Relaxed surfaces of ZrHf2N2 (P-3c1)

Miller indices refer to the conventional cell with roughly a = 5.6 Å, c = 15.5 Å. A slab's termination, or an adsorbate's site, needn't be the most stable one. Unless it was free, the lattice is the bulk crystal's, which may come from another functional.

A (10-15) slab (48 Hf, 48 N and 24 Zr atoms), relaxed in r2SCAN:
120
Lattice="5.5954 0 0 2.7977 28.7815 0 0 0 25.0797" pbc="T T F"
Hf 1.888 2.427 7.723
Zr 7.478 21.631 7.715
Hf 4.642 12.034 7.767
N 2.659 4.346 7.886
N 5.432 13.949 7.928
N 2.665 23.569 7.934
Zr 3.687 6.323 8.053
Hf 6.487 15.873 8.084
N 5.749 17.822 8.13
Hf 3.709 25.47 8.093
N 2.976 27.427 8.125
N 2.942 8.297 8.171
Hf 4.813 0.501 8.389
Hf 1.989 10.146 8.447
Zr 4.783 19.713 8.382
Zr 0.932 5.043 8.988
Hf 3.711 14.606 9.019
N 2.714 16.55 8.994
Hf 6.529 24.197 9.016
N 5.538 26.16 9.012
N 5.513 7.03 9.052
N 2.916 1.499 9.217
Zr 1.881 18.601 9.219
Hf 4.693 28.172 9.225
Hf 4.664 9.01 9.277
N 5.678 11.12 9.28
N 2.886 20.737 9.314
Zr 3.755 3.573 9.757
Hf 6.523 13.154 9.787
Hf 3.734 22.752 9.78
Hf 1.838 7.675 10.111
Zr 4.64 17.267 10.108
Hf 7.453 26.839 10.088
N 5.606 0.174 10.332
N 2.777 9.791 10.403
N 5.589 19.402 10.388
Zr 0.998 2.222 10.551
Hf 3.767 11.815 10.58
Hf 6.584 21.406 10.567
N 5.595 4.219 10.803
N 2.772 13.772 10.779
N 5.584 23.363 10.787
Hf 4.653 6.28 11.06
Zr 1.842 15.863 11.067
Hf 4.651 25.434 11.052
Zr 3.708 0.865 11.375
Hf 6.473 10.45 11.411
Hf 3.693 20.061 11.395
N 2.809 2.939 11.748
N 5.586 12.49 11.722
N 2.802 22.102 11.743
Hf 1.824 4.974 11.895
Zr 4.609 14.558 11.917
Hf 7.422 24.142 11.885
N 2.794 6.991 12.037
N 2.803 26.155 12
N 5.59 16.61 12.069
Hf 3.698 9.069 12.291
Hf 6.495 18.687 12.285
Zr 3.715 28.263 12.265
Hf 4.695 3.622 12.788
Zr 1.88 13.209 12.815
Hf 4.696 22.785 12.795
N 5.599 5.7 13.042
N 5.601 24.862 13.011
N 2.792 15.318 13.079
Hf 0.973 7.717 13.185
Hf 3.768 17.33 13.195
Zr 6.582 26.914 13.162
N 5.584 9.752 13.332
N 2.793 19.371 13.337
N 2.807 0.201 13.358
Hf 1.92 2.241 13.668
Zr 4.685 11.826 13.705
Hf 7.498 21.412 13.685
Hf 3.741 6.411 14.02
Hf 6.539 16.039 14.028
Zr 3.753 25.609 14.013
N 2.798 8.471 14.277
N 5.607 18.109 14.292
N 2.823 27.7 14.3
Hf 4.626 0.876 14.499
Zr 1.8 10.469 14.529
Hf 4.606 20.067 14.513
N 5.616 2.9 14.677
N 2.787 12.517 14.748
N 5.602 22.071 14.691
Hf 0.96 5.016 14.969
Hf 3.738 14.633 14.992
Zr 6.551 24.206 14.972
Zr 4.638 9.118 15.323
Hf 1.861 18.72 15.3
Hf 4.668 28.319 15.293
N 2.715 1.571 15.8
Hf 3.729 3.681 15.803
N 2.709 20.736 15.766
N 5.477 11.192 15.863
Hf 6.497 13.301 15.854
Zr 3.715 22.871 15.86
N 2.88 5.661 16.027
Zr 1.865 7.648 16.092
N 5.652 15.313 16.068
Hf 4.662 17.275 16.064
N 2.881 24.922 16.086
Hf 7.48 26.867 16.061
Hf 0.809 2.545 16.633
Hf 3.58 12.19 16.69
Zr 6.408 21.76 16.698
N 5.451 4.394 16.908
Zr 4.706 6.368 17.027
N 2.62 14.046 16.955
Hf 1.887 16.003 16.986
N 5.442 23.65 16.95
Hf 4.704 25.6 16.996
N 2.93 17.904 17.146
N 5.734 8.345 17.194
N 5.759 27.524 17.152
Hf 3.751 0.657 17.313
Hf 6.505 10.264 17.357
Zr 3.713 19.841 17.365

A (01-15) slab (48 Hf, 48 N and 24 Zr atoms), relaxed in r2SCAN with the first 50 atoms held:
120
Lattice="5.5954 0 0 -2.7977 28.7815 0 0 0 26.5243" pbc="T T F"
Hf -0.915 28.057 11.142
Zr 4.683 8.925 11.19
Hf 1.824 18.481 11.178
N 0 6.859 11.354
N 0 26.002 11.423
Hf 0.915 4.804 11.635
Hf 3.771 14.38 11.6
Zr 0.912 23.936 11.588
N 0 2.761 11.76
N 0 21.85 11.915
Zr 1.824 10.255 12.043
Hf -0.91 19.815 12.033
Hf 4.686 0.695 12.052
N 2.798 27.442 12.171
N 0 17.749 12.325
Hf 3.771 6.13 12.485
Hf 0.915 15.706 12.45
Zr -1.885 25.355 12.498
N 0 13.651 12.731
N 2.798 23.289 12.662
Hf 1.824 2.029 12.908
Zr -0.912 11.585 12.895
Hf 1.883 21.234 12.943
N 2.798 19.191 13.068
N 0 9.498 13.222
Hf 0.91 7.464 13.34
Hf 3.707 17.125 13.36
Zr 0.973 26.685 13.35
N 2.798 15.091 13.478
N 0 5.398 13.633
Hf 4.681 3.355 13.758
Zr 1.885 13.004 13.805
Hf -0.973 22.56 13.793
N 0 1.3 14.039
N 2.798 10.938 13.97
Hf 0.973 18.459 14.215
Zr -1.885 28.015 14.203
Hf 3.712 8.883 14.251
N 2.798 6.84 14.376
N 2.798 25.929 14.53
Hf 1.888 23.894 14.648
Hf 1.888 4.774 14.668
Zr -0.973 14.334 14.658
N 2.798 2.739 14.786
N 2.798 21.828 14.94
Zr 3.71 0.653 15.113
Hf 0.973 10.209 15.101
Hf -1.883 19.785 15.066
N 2.798 17.73 15.347
N 0 27.368 15.277
N 0.05 4.998 7.747
Zr 4.703 3.153 7.766
Hf -1.099 22.556 7.908
N 5.443 1.124 8.049
Hf -1.957 28.016 8.274
N 2.92 26.032 8.491
Zr 1.894 4.691 8.65
Hf 2.015 24.107 8.64
N 2.822 2.668 8.666
N 2.791 21.836 8.727
Hf 3.67 0.664 9.122
Zr -1.845 19.692 9.121
N -0.054 27.446 9.059
Hf 1.042 10.208 9.19
Zr 4.765 6.051 9.263
N 2.995 17.629 9.358
Hf -0.856 25.381 9.43
N 0.03 23.312 9.475
Hf 1.98 15.723 9.596
N 2.668 13.707 9.79
Hf 0.982 2.022 9.868
Hf 3.556 11.771 9.919
Zr 0.916 21.249 9.857
N 2.792 9.565 10.001
N 0.009 19.153 9.989
Hf 1.795 26.741 10.29
Zr 1.845 7.455 10.379
N 0.05 15.108 10.351
Hf -0.842 17.115 10.401
N 2.833 5.437 10.561
Hf 3.746 3.385 10.732
Hf 0.844 13.075 10.698
N -0.041 10.987 10.775
Zr -1.831 22.601 10.787
N 2.791 1.338 11.038
Hf 4.632 6.104 15.471
Hf -0.953 25.311 15.53
Zr 1.854 15.66 15.576
N -0.056 23.208 15.74
Zr 0.998 1.965 15.909
N 2.751 13.605 15.937
Hf 0.942 21.219 15.85
Hf 3.607 11.552 15.973
N -0.009 19.206 16.215
N 2.792 9.49 16.29
Zr -0.877 17.123 16.295
Hf 1.924 7.467 16.385
Hf 1.803 26.624 16.389
N 2.83 5.424 16.7
N -0.031 15.005 16.679
Hf 0.742 12.777 16.806
Zr 3.749 3.337 16.856
N -0.166 10.887 16.911
Hf -1.999 22.625 16.954
Hf 4.651 8.918 17.109
Zr 1.802 18.53 17.067
N 2.858 1.257 17.229
Hf -0.833 27.992 17.259
N 0.055 6.905 17.504
Hf 3.842 14.378 17.523
Zr 0.898 4.771 17.583
Hf 0.888 23.953 17.574
N -0.025 25.923 17.615
N 0.037 2.663 17.95
Hf 4.848 0.459 18.091
N 2.92 27.351 18.212
Zr 3.897 6.168 18.373
N 2.71 23.634 18.48
Hf -1.901 25.427 18.461
Hf 1.754 2.038 18.799

A (10-14) slab (48 Hf, 48 N and 24 Zr atoms), relaxed in r2SCAN with the first 40 atoms held:
120
Lattice="5.5954 0 0 0 24.8403 0 0 0 26.2036" pbc="T T F"
N 0 4.626 11.513
N 0 17.046 11.513
Hf 4.622 2.608 11.582
Hf 0.915 6.709 11.588
Zr 4.683 10.911 11.551
Hf 0.973 15.028 11.582
Hf 4.681 19.129 11.588
Zr 0.912 23.332 11.551
N 0 0.601 11.656
N 0 13.021 11.656
N 2.798 7.487 12.5
N 2.798 19.907 12.5
Hf 1.883 1.378 12.568
N 2.798 3.461 12.643
Hf 3.771 5.48 12.573
Zr 1.885 9.596 12.605
Hf 3.712 13.799 12.568
N 2.798 15.881 12.643
Hf 1.824 17.9 12.573
Zr 3.71 22.016 12.605
Hf 4.686 0.063 13.622
Hf 0.91 4.243 13.564
N 0 6.319 13.625
Zr 4.622 8.363 13.593
N 0 10.408 13.561
Hf 0.91 12.483 13.622
Hf 4.686 16.664 13.564
N 0 18.739 13.625
Zr 0.973 20.783 13.593
N 0 22.828 13.561
N 2.798 0.845 14.544
N 2.798 13.265 14.544
Hf 3.712 2.928 14.618
Zr 1.885 7.13 14.581
Hf 3.771 11.247 14.613
Hf 1.883 15.348 14.618
Zr 3.71 19.55 14.581
Hf 1.824 23.667 14.613
N 2.798 9.24 14.687
N 2.798 21.66 14.687
N 0.184 5.621 7.49
N 5.412 18.041 7.49
N 5.441 1.585 7.649
Zr 0.879 3.599 7.623
N 0.154 14.005 7.649
Zr 4.717 16.019 7.623
Hf 4.681 7.473 7.734
Hf 0.881 12.088 7.657
Hf 0.914 19.893 7.734
Hf 4.715 24.508 7.657
N 2.784 8.345 8.377
N 2.812 20.765 8.377
N 2.724 4.359 8.543
N 2.871 16.779 8.543
Hf 1.872 6.348 8.618
Hf 3.712 10.351 8.632
Hf 3.723 18.768 8.618
Hf 1.883 22.771 8.632
Zr 3.72 2.378 8.678
Zr 1.875 14.798 8.678
N 5.522 11.304 9.329
N 0.073 23.724 9.329
Hf 0.985 9.246 9.444
Hf 4.611 21.666 9.444
Hf 4.657 5.118 9.519
Hf 0.939 17.538 9.519
Zr 0.942 1.003 9.611
N 0.015 7.237 9.615
Zr 4.653 13.424 9.611
N 5.581 19.657 9.615
N 2.802 10.06 10.547
Zr 1.813 12.143 10.525
N 2.793 22.48 10.547
Zr 3.782 24.563 10.525
N 2.794 1.753 10.568
Hf 1.853 3.834 10.624
Hf 3.724 7.987 10.585
N 2.801 14.173 10.568
Hf 3.742 16.254 10.624
Hf 1.872 20.407 10.585
N 5.591 3.734 15.584
Zr 4.661 5.843 15.591
Hf 0.954 10.032 15.553
N 0.011 12.123 15.633
N 0.005 16.154 15.584
Zr 0.934 18.263 15.591
Hf 4.642 22.452 15.553
N 5.584 24.543 15.633
Hf 0.984 1.699 15.651
Hf 4.611 14.119 15.651
Hf 3.733 0.425 16.556
N 2.777 6.627 16.592
Hf 1.863 12.845 16.556
N 2.818 19.047 16.592
Zr 1.801 4.588 16.739
Hf 3.725 8.741 16.662
Zr 3.794 17.009 16.739
Hf 1.87 21.161 16.662
N 2.851 2.498 16.787
N 2.744 14.918 16.787
Hf 4.675 11.477 17.474
Hf 0.921 23.897 17.474
Zr 4.668 3.461 17.554
Hf 0.911 7.514 17.575
Zr 0.927 15.881 17.554
Hf 4.684 19.935 17.575
N 0.057 9.531 17.658
N 5.538 21.951 17.658
N 5.581 5.526 17.813
N 0.015 17.946 17.813
Zr 1.913 1.718 18.542
Hf 3.701 6.396 18.46
Hf 1.908 10.261 18.507
N 2.941 12.198 18.492
Zr 3.682 14.138 18.542
Hf 1.895 18.816 18.46
Hf 3.688 22.682 18.507
N 2.654 24.618 18.492
N 2.59 8.268 18.698
N 3.005 20.689 18.698

A (10-10) slab (36 Hf, 36 N and 18 Zr atoms), relaxed in r2SCAN:
90
Lattice="5.5954 0 0 0 15.535 0 0 0 27.99" pbc="T T F"
N 0.168 0.211 7.605
Hf 4.001 1.24 7.598
Hf 4.048 6.422 7.565
N 5.427 7.978 7.605
Hf 1.594 9.008 7.598
Hf 1.548 14.189 7.565
Zr 1.779 4.008 7.655
N 0.043 5.132 7.75
Zr 3.816 11.776 7.655
N 5.552 12.9 7.75
N 2.805 2.465 8.996
N 2.79 10.233 8.996
N 2.861 5.29 9.057
Hf 1.025 6.577 9.123
N 2.734 13.057 9.057
Hf 4.571 14.345 9.123
Zr 4.655 3.822 9.158
Zr 0.94 11.589 9.158
Hf 0.961 1.309 9.252
Hf 4.634 9.077 9.252
Hf 3.787 1.291 10.739
Zr 1.926 3.907 10.742
Hf 1.809 9.058 10.739
Zr 3.67 11.674 10.742
N 0.035 2.641 10.795
Hf 3.726 6.483 10.799
N 5.594 7.701 10.798
N 5.56 10.408 10.795
Hf 1.87 14.25 10.799
N 0.001 15.468 10.798
N 2.8 0.076 12.38
Hf 0.932 1.289 12.36
Zr 4.713 3.883 12.407
N 2.828 5.136 12.383
Hf 0.984 6.476 12.372
N 2.796 7.843 12.38
Hf 4.663 9.056 12.36
Zr 0.883 11.651 12.407
N 2.768 12.903 12.383
Hf 4.611 14.243 12.372
Hf 3.719 1.284 14.031
N 0.014 2.482 13.996
Zr 1.845 3.884 13.995
N 0.014 5.285 13.994
Hf 3.719 6.483 13.958
Hf 1.876 9.052 14.031
N 5.582 10.25 13.996
Zr 3.751 11.651 13.995
N 5.582 13.053 13.994
Hf 1.876 14.251 13.958
Hf 0.984 1.292 15.618
N 2.828 2.632 15.607
Zr 4.713 3.884 15.582
Hf 0.932 6.479 15.63
N 2.8 7.692 15.61
Hf 4.611 9.059 15.618
N 2.768 10.399 15.607
Zr 0.883 11.652 15.582
Hf 4.663 14.246 15.63
N 2.796 15.459 15.61
N 5.594 0.067 17.192
Hf 3.726 1.285 17.191
Zr 1.926 3.861 17.248
N 0.035 5.127 17.195
N 0.001 7.834 17.192
Hf 1.87 9.052 17.191
Zr 3.67 11.628 17.248
N 5.56 12.894 17.195
Hf 3.787 6.477 17.251
Hf 1.809 14.244 17.251
Hf 0.961 6.458 18.738
Hf 4.634 14.226 18.738
Zr 4.655 3.946 18.832
Zr 0.94 11.713 18.832
Hf 1.025 1.19 18.867
N 2.861 2.478 18.932
Hf 4.571 8.958 18.867
N 2.734 10.245 18.932
N 2.805 5.303 18.994
N 2.79 13.07 18.994
N 0.043 2.635 20.24
N 5.552 10.403 20.24
Zr 1.779 3.759 20.335
Zr 3.816 11.527 20.335
Hf 4.048 1.346 20.425
Hf 4.001 6.527 20.392
N 0.168 7.557 20.385
Hf 1.548 9.113 20.425
Hf 1.594 14.295 20.392
N 5.427 15.324 20.385

A (11-25) slab (60 Hf, 60 N and 30 Zr atoms), relaxed in r2SCAN:
150
Lattice="9.6916 0 0 4.8458 20.9049 0 0 0 25.293" pbc="T T F"
N 11.321 15.12 7.592
Zr 3.251 13.449 7.734
N 4.877 15.286 7.718
Zr 9.8 13.419 7.803
Zr 6.403 13.726 7.784
N 6.389 18.796 7.941
Hf 12.855 16.534 8.016
Hf 6.492 16.786 8.026
Hf 9.791 16.635 8.091
N 8.095 7.576 8.283
N 9.665 11.232 8.26
N 3.256 11.425 8.323
N 11.323 7.781 8.435
Hf 9.733 6.044 8.511
Hf 3.185 6.283 8.533
Hf 6.553 5.928 8.563
Hf 9.626 9.144 8.693
Hf 6.546 9.04 8.841
Hf 3.191 9.356 8.769
N 4.848 0.036 8.883
N 6.439 3.791 8.942
Hf 4.774 19.533 8.937
N 8.033 0.191 8.978
N 9.714 4.001 9.008
Hf 8.14 19.341 8.971
Hf 11.309 19.43 8.952
Zr 6.393 1.651 9.262
Zr 9.612 1.85 9.35
Zr 3.292 1.59 9.429
N 8.123 17.06 9.396
N 11.305 17.177 9.488
Zr 8.095 11.725 9.688
Zr 4.88 11.73 9.78
Zr 11.29 11.722 9.777
N 6.46 13.316 9.875
N 9.686 13.376 9.99
N 4.866 9.494 10.122
Hf 4.856 14.931 10.083
Hf 8.059 14.905 10.059
Hf 11.337 14.893 10.081
N 8.071 9.53 10.259
Hf 1.65 4.214 10.427
Hf 4.861 4.206 10.378
Hf 8.068 4.179 10.424
N 3.223 5.756 10.562
N 6.459 5.815 10.703
N 1.617 1.995 10.767
Hf 8.123 7.319 10.812
Hf 4.816 7.373 10.772
Hf 11.317 7.382 10.829
N 4.851 2.035 10.89
Hf 6.491 17.48 11.033
Hf 9.672 17.484 11.034
Hf 12.933 17.476 11.011
N 4.877 19.023 11.021
N 8.059 19.101 11.18
Zr 6.451 20.691 11.34
Zr 9.72 20.662 11.345
Zr 12.952 20.685 11.377
N 12.935 15.212 11.548
N 6.476 15.348 11.653
Zr 3.256 9.916 11.831
Zr 6.435 9.905 11.839
Zr 9.664 9.855 11.916
N 11.298 11.42 12.018
N 4.85 11.558 12.068
Hf 6.448 13.109 12.109
Hf 3.189 13.047 12.192
Hf 9.733 13.044 12.171
N 9.7 7.622 12.323
Hf 3.199 2.342 12.429
Hf 9.736 2.34 12.407
N 3.227 7.728 12.398
Hf 6.448 2.268 12.502
N 8.073 3.828 12.631
N 1.619 3.972 12.662
Hf 3.243 5.532 12.791
N 6.464 0.073 12.895
Hf 6.493 5.458 12.864
Hf 9.647 5.46 12.886
N 9.683 0.178 12.97
Hf 4.804 15.662 13.122
Hf 11.349 15.659 13.101
Hf 8.089 15.597 13.184
N 9.688 17.147 13.225
N 12.931 17.285 13.275
Zr 4.873 18.851 13.377
Zr 8.102 18.8 13.454
Zr 11.282 18.789 13.462
N 8.061 13.357 13.64
N 11.294 13.494 13.745
Zr 4.817 8.044 13.948
Zr 11.277 8.02 13.916
Zr 8.086 8.014 13.953
N 6.478 9.605 14.113
N 9.661 9.682 14.272
Hf 4.866 11.222 14.259
Hf 8.046 11.225 14.26
Hf 11.295 11.23 14.282
N 4.84 5.765 14.403
Hf 4.875 0.428 14.521
Hf 8.066 0.418 14.464
Hf 1.569 0.481 14.481
N 8.075 5.805 14.526
N 3.233 1.985 14.59
N 6.468 2.045 14.731
Hf 1.623 3.621 14.869
Hf 4.831 3.594 14.915
Hf 8.042 3.587 14.866
N 6.467 19.176 15.034
Hf 6.479 13.801 15.234
Hf 9.681 13.774 15.21
Hf 12.892 13.812 15.212
N 9.671 19.212 15.171
N 4.851 15.329 15.303
N 8.077 15.389 15.418
Zr 9.657 16.975 15.513
Zr 12.939 16.983 15.516
Zr 6.443 16.98 15.605
N 3.233 11.529 15.805
Zr 9.771 5.951 15.943
Zr 6.399 6.21 15.864
N 6.415 11.645 15.897
Zr 3.298 6.149 16.031
N 9.669 3.799 16.285
N 11.351 7.609 16.315
Hf 3.228 9.276 16.341
Hf 6.397 9.365 16.322
N 3.253 4.009 16.351
N 4.843 7.764 16.41
Hf 9.764 9.172 16.356
Hf 11.346 19.349 16.524
Hf 7.991 19.665 16.452
Hf 4.911 19.561 16.6
Hf 3.139 1.873 16.73
Hf 6.507 1.517 16.76
Hf 9.65 1.756 16.782
N 8.06 0.02 16.858
N 1.597 0.225 17.01
N 11.281 17.28 16.97
N 4.872 17.474 17.033
Hf 4.746 12.07 17.202
Hf 8.046 11.92 17.267
Hf 11.373 12.171 17.277
N 8.148 9.909 17.352
Zr 8.134 14.98 17.509
Zr 4.738 15.286 17.49
N 9.661 13.419 17.575
Zr 11.287 15.257 17.559
N 3.217 13.585 17.701

A (20-23) slab (60 Hf, 60 N and 30 Zr atoms), relaxed in r2SCAN:
150
Lattice="5.5954 0 0 2.7977 34.3028 0 0 0 27.7377" pbc="T T F"
Zr 1.782 2.096 7.574
N 5.607 3.066 8.045
Hf 3.851 33.341 8.002
N 2.825 0.106 8.231
Hf 4.551 30.342 8.395
Hf 4.043 4.355 8.502
N 2.749 31.409 8.618
Zr 3.83 27.321 8.74
Zr 4.647 1.318 8.842
N 5.629 28.434 9.01
N 5.449 5.737 9.176
Hf 4.561 24.287 9.17
Hf 6.552 32.638 9.21
N 2.848 2.695 9.375
N 2.772 25.345 9.405
Hf 1.601 6.72 9.608
Hf 3.842 21.3 9.576
Hf 7.442 29.645 9.609
N 5.652 22.363 9.801
N 2.807 33.854 9.806
Zr 4.57 18.284 9.913
Hf 1.003 3.857 9.96
Zr 6.553 26.627 9.97
N 2.768 19.395 10.183
N 5.606 30.886 10.204
Hf 3.825 15.271 10.303
Zr 1.899 0.77 10.362
Hf 7.442 23.598 10.388
N 5.623 16.316 10.548
Hf 4.551 12.284 10.622
N 2.791 27.898 10.59
Hf 6.55 20.603 10.792
Hf 3.719 32.019 10.756
Zr 3.857 9.249 10.856
N 2.735 13.345 10.859
N 5.604 24.824 10.967
Hf 4.642 6.102 11.13
Zr 1.849 17.588 11.143
Hf 4.673 29.022 11.137
N 5.624 10.393 11.158
Hf 3.724 3.085 11.448
N 2.782 7.272 11.365
N 2.792 21.836 11.386
Hf 6.548 14.559 11.491
Zr 3.727 26.013 11.523
Zr 4.693 0.035 11.837
Hf 1.841 11.548 11.789
N 5.603 18.845 11.766
Hf 4.679 22.969 11.938
N 5.594 4.199 11.955
Zr 0.94 8.518 12.1
N 2.799 15.768 12.113
Hf 6.503 31.31 12.225
N 2.823 1.201 12.337
Hf 3.725 19.969 12.316
N 5.59 12.786 12.43
Hf 1.817 5.465 12.476
Hf 7.493 28.313 12.611
N 2.807 9.779 12.703
Zr 4.678 16.947 12.697
N 2.785 32.418 12.712
Hf 0.979 2.429 12.882
Hf 3.691 13.895 13.045
Zr 6.504 25.281 13.007
N 5.573 6.688 13.061
N 5.618 29.426 13.11
Hf 4.686 10.888 13.318
Zr 4.632 33.698 13.283
N 2.815 3.675 13.442
Hf 1.892 22.253 13.403
N 2.779 26.444 13.511
Zr 3.703 7.848 13.587
Hf 3.773 30.668 13.668
N 5.583 0.673 13.846
Hf 6.514 19.24 13.781
N 5.608 23.361 13.891
Hf 4.676 4.795 13.957
Hf 4.621 27.67 14.07
Zr 1.892 16.186 14.151
N 5.614 31.894 14.227
Hf 3.703 1.782 14.335
N 2.781 20.359 14.296
Hf 6.504 13.147 14.419
Zr 3.761 24.639 14.454
N 2.775 28.912 14.627
Hf 1.904 10.14 14.693
N 5.618 17.346 14.677
Zr 7.484 33.057 14.731
Hf 4.617 21.606 14.856
Zr 0.917 7.088 15.041
N 2.788 14.256 15.034
N 5.608 25.92 15.026
Hf 6.496 30.024 15.127
N 5.601 11.249 15.308
Hf 3.778 18.569 15.261
Hf 1.87 4.066 15.421
N 2.773 22.834 15.401
Hf 7.486 27.027 15.513
N 2.796 8.266 15.625
Zr 4.655 15.517 15.638
Hf 0.916 1.066 15.8
N 5.597 19.835 15.783
Hf 3.754 12.487 15.949
Zr 6.498 24 15.901
N 5.588 5.19 15.972
Hf 4.643 9.476 16.247
Zr 4.666 32.324 16.215
Hf 1.871 20.95 16.29
N 2.803 2.199 16.352
N 2.813 16.762 16.373
Zr 3.747 6.447 16.594
N 5.567 13.641 16.58
Hf 6.549 17.933 16.607
Hf 3.72 29.315 16.601
N 2.79 33.513 16.771
Hf 4.641 3.432 16.946
N 2.861 10.689 16.879
Zr 1.739 14.786 16.882
Hf 4.674 26.318 16.981
Hf 1.045 11.751 17.116
N 5.602 30.44 17.148
N 5.567 7.719 17.19
Hf 3.748 0.437 17.35
Hf 1.77 8.764 17.435
Zr 3.697 23.264 17.376
N 2.787 27.452 17.533
N 2.827 4.639 17.554
Zr 1.025 5.751 17.825
Hf 4.592 20.178 17.778
Zr 7.436 31.71 17.768
N 5.539 1.672 17.937
N 5.586 24.483 17.932
Hf 3.995 17.315 18.13
Hf 6.547 28.692 18.129
Hf 1.753 2.735 18.161
N 5.621 32.992 18.333
N 2.747 21.34 18.363
Hf 7.437 25.7 18.528
N 5.742 18.298 18.562
Hf 3.832 34.051 18.568
N 2.764 29.903 18.728
Zr 6.543 22.716 18.896
Zr 4.563 31.017 18.997
N 5.644 26.928 19.12
Hf 7.148 19.679 19.235
Hf 3.842 27.996 19.342
N 2.77 23.929 19.507
N 5.584 20.968 19.693
Hf 4.542 24.997 19.736
Zr 3.813 21.938 20.163

A (10-14) slab (48 Hf, 48 N and 24 Zr atoms), relaxed in r2SCAN:
120
Lattice="5.5954 0 0 0 24.8403 0 0 0 26.2787" pbc="T T F"
N 5.413 6.439 7.525
N 0.182 18.859 7.525
Hf 0.934 0.594 7.714
N 0.194 2.514 7.726
Hf 4.728 4.465 7.712
Zr 0.906 8.366 7.726
Hf 4.662 13.014 7.714
N 5.401 14.934 7.726
Hf 0.867 16.885 7.712
Zr 4.689 20.786 7.726
N 2.789 9.276 8.435
N 2.807 21.696 8.435
N 2.89 5.189 8.562
Zr 3.72 7.239 8.628
N 2.705 17.609 8.562
Zr 1.875 19.66 8.628
Hf 1.861 11.275 8.669
Hf 3.734 23.695 8.669
Hf 1.909 3.264 8.762
Hf 3.686 15.684 8.762
N 0.034 12.231 9.379
N 5.562 24.651 9.379
Hf 4.592 10.15 9.471
Hf 1.004 22.57 9.471
Zr 0.945 6.018 9.579
Zr 4.65 18.438 9.579
Hf 4.699 1.899 9.674
N 5.581 8.152 9.654
Hf 0.896 14.319 9.674
N 0.014 20.572 9.654
Hf 1.864 0.623 10.554
N 2.847 2.617 10.592
Hf 1.861 8.893 10.618
N 2.758 10.982 10.592
Hf 3.732 13.043 10.554
N 2.749 15.037 10.592
Hf 3.734 21.314 10.618
N 2.837 23.402 10.592
Zr 3.78 4.728 10.708
Zr 1.816 17.148 10.708
Hf 0.85 11.793 11.546
Hf 4.746 24.213 11.546
N 0.034 1.436 11.629
N 0.033 5.549 11.631
Hf 4.706 7.622 11.637
N 5.562 13.856 11.629
N 5.562 17.969 11.631
Hf 0.889 20.043 11.637
Zr 1.015 3.52 11.664
Zr 4.58 15.94 11.664
Zr 3.747 2.265 12.639
N 2.806 8.402 12.555
Hf 3.68 10.488 12.576
Zr 1.848 14.686 12.639
N 2.789 20.822 12.555
Hf 1.916 22.908 12.576
Hf 1.841 6.393 12.662
Hf 3.754 18.813 12.662
N 2.839 4.387 12.766
N 2.757 16.807 12.766
N 5.555 11.263 13.512
N 0.041 23.683 13.512
Zr 0.95 0.964 13.639
Hf 0.956 9.257 13.616
Zr 4.646 13.384 13.639
Hf 4.639 21.677 13.616
Hf 4.713 5.162 13.703
N 5.587 7.248 13.724
Hf 0.882 17.582 13.703
N 0.008 19.668 13.724
N 2.832 1.794 14.649
Hf 3.687 8.027 14.642
N 2.765 10.101 14.647
Zr 1.782 12.13 14.615
N 2.764 14.214 14.649
Hf 1.909 20.448 14.642
N 2.831 22.521 14.647
Zr 3.813 24.55 14.615
Hf 1.948 3.857 14.732
Hf 3.648 16.277 14.732
Zr 4.613 10.922 15.571
Zr 0.982 23.342 15.571
N 0.049 0.613 15.687
Hf 4.662 2.607 15.724
N 0.039 4.668 15.686
Hf 0.937 6.756 15.661
N 5.546 13.033 15.687
Hf 0.934 15.027 15.724
N 5.556 17.088 15.686
Hf 4.659 19.177 15.661
Hf 1.901 1.331 16.605
N 2.812 7.498 16.624
Hf 3.694 13.751 16.605
N 2.784 19.918 16.624
Zr 1.852 9.632 16.7
Zr 3.743 22.052 16.7
Hf 3.802 5.5 16.808
Hf 1.794 17.92 16.808
N 2.764 3.419 16.9
N 2.832 15.839 16.9
Hf 0.888 12.385 17.516
Hf 4.707 24.806 17.516
Hf 0.937 4.375 17.61
Hf 4.659 16.795 17.61
Zr 4.673 8.41 17.651
N 5.503 10.461 17.717
Zr 0.923 20.831 17.651
N 0.092 22.881 17.717
N 0.009 6.374 17.844
N 5.586 18.794 17.844
N 2.992 0.716 18.553
Hf 3.731 2.636 18.564
Zr 1.892 7.284 18.553
Hf 3.665 11.185 18.566
N 2.604 13.136 18.553
Hf 1.864 15.056 18.564
Zr 3.704 19.704 18.553
Hf 1.931 23.605 18.566
N 2.98 9.211 18.754
N 2.616 21.631 18.754
